Relaxed point defects in Ca4Mg3Ag2Cd3As8 (P3m1)

Each is one defect in a periodic cell, named by the atoms that it adds and removes. Nearby atoms may have rearranged, and its site needn't be the most stable one. Unless it was free, the lattice is the bulk crystal's, which may come from another functional.

One Ca vacancy (Ag6As24Ca11Cd9Mg9), relaxed in r2SCAN:
59
Lattice="8.681 0 -7.1488 -4.3405 7.518 -7.1488 4.3405 7.518 7.1488" pbc="T T T"
Mg 2.13 6.244 -9.817
Mg 6.549 6.24 -9.817
Mg 4.343 10.069 -9.817
As 4.343 5.052 -8.905
As 2.204 8.749 -8.905
As 6.475 8.753 -8.905
Ca 6.52 3.751 -7.183
Ca -0.011 7.513 -7.183
Ca 6.512 11.289 -7.183
Ca 4.34 7.518 -7.129
As 4.344 2.5 -5.505
As -0.007 10.023 -5.505
As 8.684 10.03 -5.505
As 8.682 2.585 -5.391
As -2.102 6.225 -5.391
As 2.147 6.249 -5.399
As 6.536 6.252 -5.399
As 4.339 10.052 -5.399
As 6.442 13.744 -5.391
Cd 6.525 1.248 -4.552
Cd -2.182 8.761 -4.552
Cd 8.678 12.545 -4.552
Ag 0.024 4.984 -4.454
Cd 4.349 4.967 -4.491
Ag 8.693 5.047 -4.454
Cd 2.127 8.786 -4.491
Cd 6.545 8.801 -4.491
Ag 4.305 12.523 -4.454
Mg 2.134 6.242 -2.661
Mg 6.549 6.245 -2.661
Mg 4.339 10.067 -2.661
Mg 0 2.512 -2.613
Ag 4.366 2.506 -2.627
Mg 10.846 6.262 -2.613
Ag -0.013 10.001 -2.627
Ag 8.668 10.046 -2.627
Mg 2.175 13.78 -2.613
As 2.172 1.254 -1.745
As 0.001 5.009 -1.708
As 4.337 5.049 -1.744
As 8.683 5.015 -1.708
As 6.48 8.749 -1.744
As 2.204 8.755 -1.744
As 10.85 8.772 -1.745
As 0 12.528 -1.745
As 4.337 12.53 -1.708
Ca 2.168 3.745 -0.026
Ca 6.507 3.756 -0.03
Ca -0.001 7.522 -0.03
Ca 4.34 7.518 0.033
Ca 8.694 7.523 -0.026
Ca 2.16 11.286 -0.026
Ca 6.515 11.276 -0.03
As 2.151 6.255 1.754
As 6.529 6.253 1.754
As 4.342 10.045 1.754
Cd 4.335 4.966 2.68
Cd 2.134 8.799 2.68
Cd 6.553 8.789 2.68
